Relaxed structures: amorphous SiO2/HfO2 with an oxide layer of 50% Ge and 50% V

Each slab has the added oxide between SiO2 below and HfO2 above. Learned potentials melted, quenched and relaxed it. DFT then relaxed only its middle, for up to 12 steps.

A slab (Ge4Hf24O114Si24V4), relaxed in r2SCAN:
170
Lattice="10.5 0 0 0 10.5 0 0 0 30" pbc="T T F"
O 8.393 4.509 5.329
O 8.244 7.063 5.319
O 7.973 9.884 5.403
O 0.347 5.81 5.54
O 7.394 2.097 5.671
O 5.726 4.216 5.804
O 3.001 4.612 5.833
Si 9.213 5.822 5.855
O 9.852 1.128 6.007
Si 7.237 3.66 6.107
Si 8.248 0.815 6.179
Si 8.273 8.459 6.16
O 0.649 3.451 6.25
Si 1.443 4.853 6.343
O 4.195 2.248 6.44
Si 4.308 3.884 6.527
O 9.821 8.393 6.597
Si 0.405 1.994 6.887
O 1.873 1.411 7.138
O 1.326 9.439 7.407
Si 3.43 1.327 7.527
O 9.158 5.789 7.482
O 7.431 8.527 7.575
O 3.8 10.243 7.632
O 7.784 0.582 7.733
O 7.485 3.846 7.72
O 1.698 5.361 7.874
Si 0.031 8.687 8
O 4.382 4.26 8.131
O 3.086 7.684 8.194
O 10.147 2.132 8.283
Si 2.68 9.255 8.255
Si 8.338 4.94 8.578
Si 7.905 9.722 8.614
Si 1.965 6.646 8.813
O 0.535 7.417 8.87
O 9.495 9.501 8.944
O 3.798 1.893 9
O 7.255 5.873 9.362
Si 4.343 3.389 9.509
O 9.339 4.155 9.623
Si 9.874 2.608 9.834
O 2.279 9.615 9.772
O 7.059 9.585 9.924
O 5.758 3.921 10.208
O 2.298 6.227 10.294
Si 6.164 5.487 10.502
O 8.683 1.845 10.67
O 3.356 3.717 10.737
O 4.841 6.46 10.705
O 0.694 2.3 10.776
O 4.652 9.855 10.765
Si 3.107 9.689 11.148
Si 6.173 9.862 11.214
Si 3.355 6.675 11.414
O 6.502 0.827 11.746
O 2.585 0.54 11.843
O 6.951 5.83 11.895
O 3.069 8.213 11.881
Si 7.821 1.7 12.044
Si 1.499 1.736 12.102
O 6.544 8.769 12.336
Si 3.368 4.001 12.351
O 7.247 3.089 12.593
O 3.088 5.586 12.581
O 2.228 2.982 12.857
Ge 6.591 7.166 12.949
O 10.163 8.293 12.892
O 4.781 3.739 13.082
O 0.577 1.044 13.206
O 8.559 0.983 13.287
O 9.414 4.505 13.424
Si 6.223 3.515 13.76
O 5.174 6.909 13.897
O 8.016 7.194 14.006
Si 9.864 0.845 14.224
O 6.936 4.85 14.416
V 9.612 8.162 14.363
V 8.657 5.392 14.464
O 10.287 6.617 14.928
O 9.837 9.86 14.909
O 6.117 2.448 14.974
O 9.93 1.939 15.415
V 4.574 7.124 15.564
O 4.209 8.827 15.723
O 3.301 6.146 15.877
O 8.896 4.849 16.136
O 3.93 3.639 16.322
Ge 5.132 2.439 16.453
O 1.117 4.095 16.484
O 6.885 9.827 16.542
O 9.025 8.017 16.555
O 4.451 0.866 16.728
Ge 0.423 2.524 16.749
O 5.652 6.905 16.834
Ge 5.173 9.793 16.859
Hf 10.078 6.409 17.124
O 1.526 1.46 17.505
Hf 2.728 4.741 17.508
O 1.458 6.454 17.583
O 6.314 2.743 17.733
Hf 7.989 3.915 17.711
Hf 8.241 9.265 17.893
O 9.712 2.868 17.983
O 2.117 9.243 18.145
O 6.56 5.186 18.497
O 5.032 9.066 18.468
O 9.604 0.091 18.617
O 9.152 5.358 18.645
O 3.532 6.397 18.917
Hf 5.569 6.914 18.926
O 10.202 7.694 18.858
O 4.064 3.825 19.044
O 7.416 7.772 19.013
Hf 1.597 0.314 19.145
O 6.993 0.189 19.244
Hf 1.72 7.695 19.244
O 1.585 4.2 19.372
O 3.605 0.498 19.601
O 7.998 3.143 19.708
Hf 5.932 3.691 19.833
V 5.246 0.076 19.945
Hf 10.092 3.708 19.996
Hf 8.699 0.655 20.306
Hf 8.898 7.033 20.309
O 0.233 1.762 20.492
O 1.137 9.325 20.547
O 5.577 1.865 20.607
Hf 3.166 4.913 20.55
O 5.259 5.544 20.633
O 8.864 9.264 20.8
O 10.076 5.439 20.91
O 5.421 9.258 20.923
O 1.98 6.432 20.972
O 7.491 6.529 21.695
O 9.295 3.32 22.085
O 9.841 7.488 22.07
O 4.124 3.885 22.269
Hf 0.049 9.415 22.343
O 4.142 0.505 22.428
O 6.755 0.503 22.378
O 9.462 0.608 22.406
O 6.652 3.95 22.387
O 4.192 7.355 22.393
O 1.37 3.978 22.611
Hf 0.701 5.974 22.594
Hf 5.632 2.232 22.764
Hf 5.738 5.765 22.794
O 1.442 0.319 22.936
Hf 0.3 2.176 22.871
O 1.464 7.922 23.142
Hf 5.539 9.444 23.107
Hf 8.313 7.186 23.466
O 6.337 7.713 23.596
Hf 8.224 3.878 23.79
O 9.617 5.611 23.802
Hf 8.092 0.565 23.942
Hf 2.918 3.981 23.914
O 9.052 9.086 23.905
Hf 3.017 0.701 24.075
Hf 3.158 7.327 24.051
O 4.265 2.302 24.305
O 6.986 2.317 24.273
O 4.343 5.593 24.313
O 7.187 5.552 24.292
O 9.461 2.235 24.424
O 1.889 5.736 24.355
O 1.787 2.311 24.477
O 3.719 9.282 24.5
O 6.476 10.122 24.682

A slab (Ge4Hf24O114Si24V4), relaxed in r2SCAN:
170
Lattice="10.5 0 0 0 10.5 0 0 0 30" pbc="T T F"
O 4.413 2.258 5.423
O 3.94 5.146 5.473
O 2.058 3.404 5.612
O 4.41 7.723 5.727
O 5.436 10.142 5.814
O 2.868 0.084 5.884
O 1.858 6.798 5.882
O 9.622 7.086 5.931
Si 3.628 3.621 5.957
O 0.536 1.276 6.12
O 7.02 7.79 6.089
Si 4.308 0.776 6.171
Si 3.434 6.524 6.209
O 0.703 9.109 6.301
Si 5.616 8.594 6.378
Si 0.883 2.815 6.541
O 10.113 3.799 6.452
O 7.891 5.193 6.562
Si 0.564 7.515 6.559
Si 1.424 10.497 6.62
Si 8.194 6.815 6.682
Si 8.693 3.921 7.226
O 8.135 2.381 7.274
O 3.928 3.719 7.546
O 4.317 1.161 7.763
O 3.536 6.479 7.819
O 5.439 8.671 7.995
O 1.507 2.741 8.057
O 1.609 0.13 8.242
O 0.491 7.145 8.155
O 6.822 0.281 8.291
O 8.406 7.182 8.263
Si 4.563 2.6 8.5
Si 7.302 1.797 8.557
O 6.127 2.892 8.598
O 8.848 4.271 8.786
Si 1.221 1.483 9.044
Si 6.03 9.64 9.145
O 10.115 1.508 9.226
Si 9.74 7.282 9.201
Si 3.918 6.641 9.379
O 5.485 6.239 9.807
O 3.708 8.15 9.873
O 4.066 2.27 9.998
O 7.768 1.897 10.084
O 7.282 9.153 10.116
O 9.758 8.608 10.154
O 4.935 10.175 10.177
Si 8.909 4.63 10.343
O 9.714 6.049 10.317
O 2.997 5.731 10.408
O 1.774 1.544 10.527
Si 9.285 1.806 10.571
Si 3.307 1.2 10.984
O 7.413 4.786 10.961
Si 8.629 9.441 10.998
O 9.603 3.332 11.132
Si 6.148 5.749 11.226
Si 4.108 8.968 11.27
O 9.282 0.407 11.401
O 3.045 10.176 11.572
Si 3.463 5.994 11.959
O 4.894 5.172 12.106
O 6.744 6.885 12.223
O 3.573 7.578 12.252
O 5.421 9.162 12.347
O 3.529 1.989 12.406
O 8.177 8.973 12.503
Si 6.709 8.366 12.838
O 2.483 5.274 13.073
O 1.026 2.365 13.466
Si 2.626 1.845 13.687
O 2.465 0.343 14.312
O 6.588 8.373 14.518
Ge 2.839 4.635 14.629
O 9.062 3.526 14.7
O 3.235 2.923 14.753
V 0.171 3.127 14.773
O 1.122 4.472 15.287
Ge 3.442 10.01 15.492
O 3.998 5.461 15.587
O 4.779 0.55 15.7
O 8.801 5.77 15.837
O 3.597 8.303 15.929
O 0.253 1.883 16.012
O 6.958 2.762 15.999
Ge 7.269 8.789 16.028
V 7.864 4.255 16.209
O 8.968 8.555 16.232
O 0.799 7.25 16.42
Ge 9.623 7.023 16.757
O 6.45 5.076 16.862
O 2.275 10.229 16.884
O 6.939 10.214 17.024
Hf 5.845 1.447 17.09
Hf 4.85 6.427 17.082
V 1.441 1.312 17.173
O 6.425 7.778 17.244
O 2.476 2.545 17.43
Hf 2.227 8.002 17.49
O 8.554 3.906 17.736
O 2.831 6.077 17.937
O 4.831 2.948 18.34
O 9.457 6.606 18.476
O 0.589 1.105 18.577
O 4.262 8.067 18.569
O 4.918 0.344 18.668
O 7.227 1.86 18.721
O 1.065 8.932 18.814
O 5.017 5.461 18.936
Hf 6.124 9.21 18.88
Hf 6.598 4.009 18.952
Hf 3.084 4.203 18.999
O 1.099 3.88 19.258
Hf 9.746 4.565 19.386
O 8.062 9.346 19.5
O 7.649 5.375 19.866
Hf 8.226 0.937 20.249
O 9.484 2.714 20.243
Hf 4.852 1.699 20.257
O 2.999 2.542 20.296
Hf 4.262 6.931 20.321
Hf 8.449 7.311 20.338
O 6.229 7.687 20.318
Hf 0.997 1.897 20.425
V 1.199 9.022 20.505
O 2.24 0.091 20.733
O 6.053 3.198 20.676
O 3.147 5.278 20.717
O 2.571 8.013 20.728
O 6.32 0.242 20.812
O 10.068 0.288 20.832
O 9.856 5.682 20.913
O 10.187 8.238 20.869
O 1.093 1.429 22.45
O 4.595 1.426 22.448
O 8.095 1.426 22.448
O 1.094 6.679 22.457
O 4.593 6.677 22.452
O 8.099 6.676 22.455
O 1.096 4.153 22.65
O 4.595 4.152 22.648
O 8.098 4.151 22.648
O 1.096 9.401 22.647
O 4.597 9.4 22.645
O 8.1 9.399 22.647
Hf 2.846 0.016 22.933
Hf 6.349 0.014 22.932
Hf 9.848 0.016 22.934
Hf 2.846 5.267 22.94
Hf 6.347 5.265 22.939
Hf 9.846 5.267 22.941
Hf 1.095 2.679 24.036
Hf 4.596 2.677 24.033
Hf 8.096 2.677 24.034
Hf 1.096 7.932 24.04
Hf 4.597 7.93 24.036
Hf 8.098 7.929 24.038
O 2.848 1.385 24.403
O 6.346 1.385 24.401
O 9.843 1.384 24.406
O 2.852 6.636 24.412
O 6.344 6.637 24.407
O 9.844 6.634 24.416
O 2.845 3.825 24.463
O 6.346 3.825 24.461
O 9.846 3.824 24.463
O 2.846 9.078 24.46
O 6.348 9.078 24.459
O 9.849 9.076 24.463

A slab (Ge4Hf24O114Si24V4), relaxed in r2SCAN:
170
Lattice="10.5 0 0 0 10.5 0 0 0 30" pbc="T T F"
O 0.461 9.756 5.314
O 0.655 1.933 5.42
O 9.621 7.134 5.51
O 3.019 0.403 5.747
O 9.746 4.379 5.814
Si 1.363 0.512 5.924
Si 9.87 8.713 6.008
O 8.379 9.39 5.998
Si 10.28 2.947 6.404
O 5.738 10.232 6.427
Si 9.252 5.818 6.457
Si 4.124 10.233 6.804
O 8.962 2.128 6.942
O 7.651 5.815 6.863
O 4.944 6.432 6.941
O 3.642 8.702 6.865
Si 7.14 9.61 7.055
O 2.16 6.698 7.404
O 1.25 0.537 7.54
O 0.056 8.493 7.461
Si 3.674 7.267 7.576
O 0.745 3.134 7.72
Si 6.43 6.566 7.655
O 6.796 8.162 7.718
O 10.139 5.967 7.814
Si 0.728 7.141 8.056
O 7.773 0.113 8.168
O 4.055 0.388 8.298
Si 8.644 1.46 8.394
Si 0.999 1.764 8.577
O 10.057 1.329 9.222
O 6.143 5.999 9.177
O 3.961 7.389 9.171
O 7.808 2.501 9.352
O 4.654 2.673 9.446
Si 3.785 1.322 9.533
O 2.218 1.804 9.605
O 0.926 7.366 9.632
Si 4.837 6.375 10.09
O 4.046 4.996 10.426
O 8.764 4.654 10.735
Si 7.801 3.323 10.753
Si 4.758 3.592 10.781
O 4.242 0.531 10.874
O 6.311 3.825 11.104
Si 0.989 7.674 11.206
O 0.668 9.267 11.421
O 5.068 7.058 11.536
O 2.469 7.397 11.761
O 8.262 2.409 12.022
O 4.029 2.838 12.028
O 10.456 6.662 11.973
Ge 9.565 5.196 12.2
O 2.215 0.901 12.317
Si 3.773 1.246 12.27
Si 0.989 10.406 12.539
Si 3.833 7.262 12.599
O 10.281 0.97 12.735
O 10.414 3.742 12.742
Si 9.54 2.371 13.014
O 8.39 5.538 13.445
O 4.151 8.621 13.379
O 4.512 0.718 13.586
O 3.644 6.01 13.612
O 1.333 9.548 13.895
O 9.18 9.333 14.02
O 6.5 9.651 13.993
Si 4.889 9.776 14.227
O 5.969 5.47 14.533
O 9.111 2.391 14.608
Si 7.496 5.913 14.716
Si 7.771 9.052 14.755
Si 4.409 5.591 14.987
O 7.555 7.489 15.046
Ge 0.07 9.621 15.072
O 3.927 4.155 15.577
O 0.39 0.69 15.81
O 4.508 9.639 15.775
O 4.195 6.811 16.044
V 10.05 2.191 16.107
O 8.008 5.137 16.08
O 8.04 9.883 16.149
O 10.464 8.324 16.234
O 0.54 3.539 16.423
Ge 4.045 3.44 17.217
Hf 4.089 8.353 17.225
O 2.16 9.178 17.261
O 5.897 3.619 17.361
O 9.196 1.908 17.487
O 3.097 2.022 17.558
V 7.105 4.863 17.557
V 7.168 10.083 17.646
O 6.25 0.962 17.677
V 0.951 8.032 17.691
O 6.103 8.797 17.784
O 6.117 6.168 17.905
O 0.026 6.325 17.869
Hf 1.117 4.564 18.146
O 3.042 4.621 18.065
O 2.473 7.049 18.195
O 8.247 4.888 18.838
O 8.148 10.251 19.076
O 0.72 2.97 19.213
O 0.343 8.468 19.239
O 4.577 2.921 19.419
O 4.339 8.131 19.426
O 4.235 0.356 19.484
O 0.913 0.48 19.508
Hf 2.607 1.63 19.597
O 7.779 2.442 19.583
Hf 5.995 1.513 19.695
Hf 9.681 1.608 19.722
O 7.831 7.609 19.709
Hf 9.644 6.598 19.87
Hf 5.93 6.811 19.893
Ge 2.588 6.745 19.975
O 1.162 5.72 20.058
O 3.987 5.821 20.417
O 6.267 5.123 20.845
Hf 7.921 9.233 21.009
Hf 4.313 9.499 20.999
O 6.218 10.452 21.002
Hf 7.946 3.903 21.055
Hf 4.435 3.964 21.1
Hf 0.807 9.573 21.054
O 9.506 0.034 21.151
O 9.211 5.362 21.225
O 2.586 0.019 21.312
O 2.825 2.74 21.314
O 2.438 7.975 21.258
O 9.498 2.61 21.445
O 9.706 8.009 21.446
O 6.048 2.667 21.515
O 6.016 8.009 21.507
O 0.837 3.869 23.146
O 4.334 3.87 23.143
O 7.836 3.871 23.144
O 0.839 9.121 23.14
O 4.337 9.12 23.141
O 7.839 9.122 23.14
O 0.836 1.342 23.34
O 4.336 1.343 23.336
O 7.838 1.345 23.338
O 0.833 6.593 23.34
O 4.337 6.593 23.339
O 7.834 6.593 23.338
Hf 2.586 2.457 23.628
Hf 6.087 2.458 23.625
Hf 9.588 2.458 23.629
Hf 2.585 7.707 23.624
Hf 6.086 7.709 23.625
Hf 9.584 7.707 23.626
Hf 0.835 5.121 24.73
Hf 4.335 5.121 24.728
Hf 7.833 5.121 24.728
Hf 0.836 10.369 24.727
Hf 4.336 10.371 24.726
Hf 7.837 10.372 24.726
O 2.586 3.825 25.101
O 6.085 3.825 25.098
O 9.587 3.826 25.101
O 2.585 9.075 25.095
O 6.088 9.077 25.096
O 9.586 9.076 25.097
O 2.587 1.016 25.153
O 6.085 1.017 25.15
O 9.585 1.018 25.155
O 2.585 6.267 25.151
O 6.085 6.267 25.153
O 9.582 6.267 25.154

A slab (Ge4Hf24O114Si24V4), relaxed in r2SCAN:
170
Lattice="10.5 0 0 0 10.5 0 0 0 30" pbc="T T F"
O 3.448 8.718 5.384
O 0.634 7.739 5.539
O 6.03 9.548 5.514
O 8.596 8.468 5.872
O 4.009 0.845 5.981
O 7.993 0.663 6.146
Si 2.166 7.961 6.11
Si 4.506 9.771 6.095
O 9.42 3.087 6.264
O 2.666 6.396 6.336
Si 7.485 9.611 6.287
O 3.148 3.468 6.448
O 9.349 5.873 6.356
Si 9.773 7.464 6.428
O 10.472 0.589 6.53
Si 9.185 1.55 6.824
Si 3.411 1.947 7.043
Si 2.521 4.906 7.044
Si 9.834 4.478 7.069
O 0.948 4.583 7.218
O 1.863 9.152 7.224
Si 1.078 0.036 7.586
O 2.069 1.305 7.701
O 4.611 9.432 7.693
O 7.209 9.273 7.85
O 10.144 7.732 8.005
O 4.399 2.02 8.341
O 8.902 1.745 8.424
O 3.348 5.159 8.402
O 9.188 4.302 8.558
Si 5.838 8.989 8.648
O 0.243 10.16 8.926
O 5.655 7.423 9.036
Si 10.082 8.709 9.348
Si 9.222 2.929 9.459
O 6.05 10.011 9.841
Si 4.181 2.352 9.937
Si 3.375 5.312 10.028
O 0.19 2.628 10.09
O 8.628 8.93 10.105
O 2.734 1.729 10.402
O 3.996 3.882 10.423
O 1.832 5.652 10.421
O 0.517 7.936 10.412
O 8.041 2.84 10.552
Si 5.891 6.968 10.642
O 5.52 1.876 10.705
O 4.401 6.326 10.825
Si 7.259 9.507 10.818
Si 1.38 2.263 11.117
O 7.122 5.993 11.127
Si 0.738 6.552 11.223
Si 6.997 1.873 11.346
O 9.768 5.89 11.517
O 6.378 8.295 11.489
O 7.601 0.37 11.598
O 1.524 3.548 12.179
Si 8.324 6.119 12.281
O 1.035 1.254 12.391
O 1.457 6.901 12.633
O 6.924 2.465 12.82
O 8.369 7.47 13.189
O 8.05 4.853 13.301
Si 1.251 2.519 13.432
Si 7.154 3.64 13.842
O 4.525 8.454 13.852
Si 1.092 7.432 14.073
O 0.394 8.846 14.128
O 10.399 2.809 14.326
O 5.647 4.096 14.289
O 2.432 2.611 14.496
O 9.159 0.167 14.731
Hf 8.989 8.654 14.74
O 10.408 6.493 14.764
O 5.177 0.338 14.954
O 2.389 7.262 15.045
O 7.934 2.852 15.134
V 4.039 7.856 15.185
Ge 9.579 1.653 15.425
O 5.049 6.428 15.401
O 2.565 9.941 15.365
O 7.117 9.275 15.521
Si 5.204 4.848 15.657
V 5.898 10.222 16.203
Hf 2.2 3.202 16.343
O 1.084 4.868 16.34
O 0.756 1.379 16.377
O 3.835 4.412 16.448
V 10.329 6.024 16.491
O 9.453 7.954 16.622
V 2.074 0.209 16.663
O 6.356 4.405 16.68
O 9.048 5.035 16.732
O 4.579 8.817 16.667
Ge 7.186 2.818 16.831
O 6.216 1.383 17.043
O 8.845 1.769 17.093
O 3.272 1.469 17.167
O 2.084 9.633 18.061
O 7.35 9.597 18.198
O 0.06 6.373 18.346
O 2.278 3.585 18.36
O 2.688 6.668 18.411
O 7.625 3.461 18.456
O 5.16 6.631 18.586
O 7.984 6.633 18.631
Hf 8.914 8.462 18.588
O 10.047 10.345 18.639
Hf 3.928 8.307 18.715
O 4.747 10.301 18.738
O 4.832 3.037 18.762
O 10.175 3.064 18.8
Hf 3.85 4.964 18.797
Ge 4.059 1.431 18.925
Ge 9.328 1.466 18.895
Hf 9.046 4.915 18.955
O 2.521 1.349 19.854
O 7.825 1.342 19.867
Hf 1.356 6.674 19.979
Hf 1.187 10.066 19.982
Hf 6.524 10.093 19.962
Hf 1.293 3.202 20.057
Hf 6.46 3.186 20.089
Hf 6.582 6.69 20.07
O 2.502 8.46 20.236
O 10.454 8.357 20.285
O 2.532 4.964 20.361
O 5.197 8.399 20.416
O 7.733 8.459 20.38
O 0.053 1.381 20.518
O 5.281 1.407 20.523
O 5.206 4.884 20.45
O 7.715 4.878 20.467
O 10.487 4.954 20.483
O 1.116 3.16 22.157
O 6.366 3.15 22.158
O 1.119 6.649 22.152
O 6.368 6.652 22.155
O 6.369 10.146 22.157
O 1.118 10.152 22.156
O 9.089 3.155 22.348
O 3.843 6.65 22.348
O 9.092 6.652 22.345
O 3.843 10.149 22.348
O 3.841 3.15 22.351
O 9.094 10.155 22.351
Hf 4.957 1.399 22.642
Hf 10.207 1.405 22.641
Hf 4.958 4.901 22.641
Hf 10.21 4.904 22.638
Hf 4.961 8.399 22.641
Hf 10.21 8.401 22.636
Hf 2.373 3.151 23.739
Hf 7.623 3.152 23.741
Hf 2.374 6.649 23.737
Hf 7.626 6.65 23.738
Hf 2.374 10.148 23.739
Hf 7.624 10.15 23.74
O 1.08 1.407 24.11
O 6.33 1.401 24.111
O 1.081 4.907 24.114
O 6.332 4.904 24.111
O 1.082 8.401 24.108
O 6.333 8.401 24.115
O 3.52 1.398 24.164
O 8.771 1.403 24.166
O 3.523 4.9 24.165
O 8.774 4.902 24.164
O 3.523 8.399 24.165
O 8.774 8.4 24.161

A slab (Ge4Hf24O114Si24V4), relaxed in r2SCAN:
170
Lattice="10.5 0 0 0 10.5 0 0 0 30" pbc="T T F"
O 0.962 0.732 5.545
O 6.463 9.793 5.492
O 8.982 10.395 5.552
O 8.366 7.775 5.729
O 3.79 0.089 5.773
O 9.45 2.54 5.793
O 7.145 3.904 5.872
O 9.337 5.275 6.102
Si 7.912 9.303 6.07
Si 9.97 1.032 6.153
O 4.889 5.607 6.176
O 4.597 8.189 6.22
Si 5.062 9.721 6.329
Si 2.286 0.317 6.409
O 4.737 3.018 6.415
Si 8.681 3.822 6.44
Si 5.747 4.28 6.607
Si 9.066 6.73 6.784
Si 4.341 6.861 7.08
O 0.046 7.358 7.114
O 1.889 9.407 7.121
O 2.49 1.681 7.283
O 2.732 6.909 7.426
Si 3.699 2.698 7.605
Si 1.471 7.931 7.678
O 7.829 9.237 7.704
O 9.979 0.842 7.769
O 5.452 10.163 7.869
O 8.011 6.479 8.044
O 8.748 3.639 8.06
O 3.157 4.156 8.146
O 6.177 4.528 8.158
O 5.326 6.929 8.39
O 4.516 2.015 8.824
O 0.675 4.201 8.784
Si 6.609 5.971 8.765
Si 6.807 9.943 8.759
O 7.703 0.722 9.225
Si 9.34 0.815 9.293
O 1.289 7.839 9.315
Si 9.708 3.749 9.36
Si 2.169 4.221 9.4
O 3.694 8.27 9.832
O 9.736 2.241 9.984
O 6.168 9.252 10.04
O 2.546 5.623 10.116
O 2.447 2.811 10.211
O 9.855 10.045 10.218
Si 3.864 1.938 10.329
O 6.89 5.987 10.338
Si 2.486 7.257 10.259
O 9.224 4.839 10.484
O 3.936 0.329 10.62
Si 4.633 9.344 10.586
O 9.052 7.525 10.732
Si 8.344 6.096 11.067
Si 9.393 8.977 11.387
O 4.525 2.724 11.607
O 2.408 7.42 11.861
O 8.065 9.645 12.049
O 4.879 8.786 12.057
O 8.023 6.087 12.648
O 10.409 8.698 12.643
Si 3.843 3.327 12.966
O 3.736 4.966 12.951
O 2.376 2.685 13.223
Ge 3.028 6.555 13.243
Si 4.849 8.972 13.631
Ge 7.705 10.054 13.681
O 7.689 1.246 13.903
O 4.274 10.482 13.888
Si 7.701 5.547 14.15
O 1.511 6.459 14.08
O 0.012 1.982 14.167
O 4.722 2.751 14.24
O 4.069 7.643 14.17
O 6.402 8.965 14.19
O 8.756 4.335 14.349
O 6.204 4.865 14.297
Ge 10.493 8.635 14.4
Si 1.449 2.569 14.557
O 1.354 9.675 14.701
O 8.877 9.421 14.896
Hf 8.802 2.509 14.981
O 1.358 4.059 15.205
O 7.725 6.72 15.245
V 4.566 0.858 15.45
V 5.59 3.797 15.572
O 2.151 1.561 15.665
V 1.062 5.776 15.689
O 10.425 7.483 15.692
O 6.031 0.407 15.816
O 6.993 3.08 16.026
Ge 1.886 10.389 16.199
O 3.655 10.034 16.352
Hf 7.677 8.283 16.459
O 4.539 2.332 16.583
O 10.054 5.306 16.637
O 5.06 4.936 16.745
O 2.274 6.012 16.684
O 9.721 2.602 16.818
O 5.91 8.469 17.154
O 0.89 9.998 17.568
V 9.679 4.075 17.712
O 8.437 9.997 17.935
O 8.057 4.272 18.144
O 8.443 7.434 18.129
O 3.01 3.733 18.416
O 3.251 0.364 18.526
Hf 4.683 9.252 18.542
Hf 4.343 2.096 18.578
Hf 4.318 5.391 18.571
O 3.711 7.382 18.555
Hf 10.092 8.755 18.623
O 0.699 7.122 18.735
O 5.804 0.67 18.752
O 0.174 4.303 19.081
O 5.452 3.568 19.331
O 5.998 5.948 19.53
Hf 7.519 0.133 19.629
O 0.765 1.883 19.916
Hf 7.292 3.943 19.948
Hf 7.422 7.261 19.9
Hf 2.175 7.46 19.937
O 6.191 8.934 19.854
Hf 1.917 0.332 20.009
Hf 1.791 3.581 19.994
O 8.08 2.063 20.221
O 0.824 9.173 20.164
O 2.99 5.53 20.328
O 8.725 8.998 20.349
O 3.393 9.123 20.405
O 3.301 2.067 20.453
O 8.456 5.576 20.496
O 2.099 0.314 22.069
O 7.352 0.32 22.055
O 2.1 3.804 22.076
O 7.352 3.816 22.055
O 2.102 7.302 22.069
O 7.354 7.314 22.053
O 4.626 7.312 22.249
O 4.623 0.316 22.253
O 9.877 0.316 22.265
O 4.625 3.814 22.259
O 9.878 3.814 22.268
O 9.88 7.317 22.26
Hf 8.761 2.066 22.547
Hf 8.763 5.566 22.543
Hf 3.509 9.062 22.546
Hf 8.764 9.066 22.544
Hf 3.505 2.064 22.555
Hf 3.507 5.562 22.554
Hf 6.093 0.317 23.638
Hf 6.096 3.816 23.64
Hf 6.096 7.316 23.635
Hf 0.845 0.312 23.656
Hf 0.843 3.811 23.66
Hf 0.844 7.311 23.654
O 2.136 2.056 24.033
O 7.383 2.07 24.012
O 2.135 5.561 24.028
O 7.384 5.57 24.007
O 2.136 9.057 24.017
O 7.383 9.067 24.005
O 4.944 2.066 24.074
O 10.193 2.063 24.084
O 4.945 5.569 24.074
O 10.192 5.566 24.08
O 4.945 9.066 24.068
O 10.193 9.064 24.081
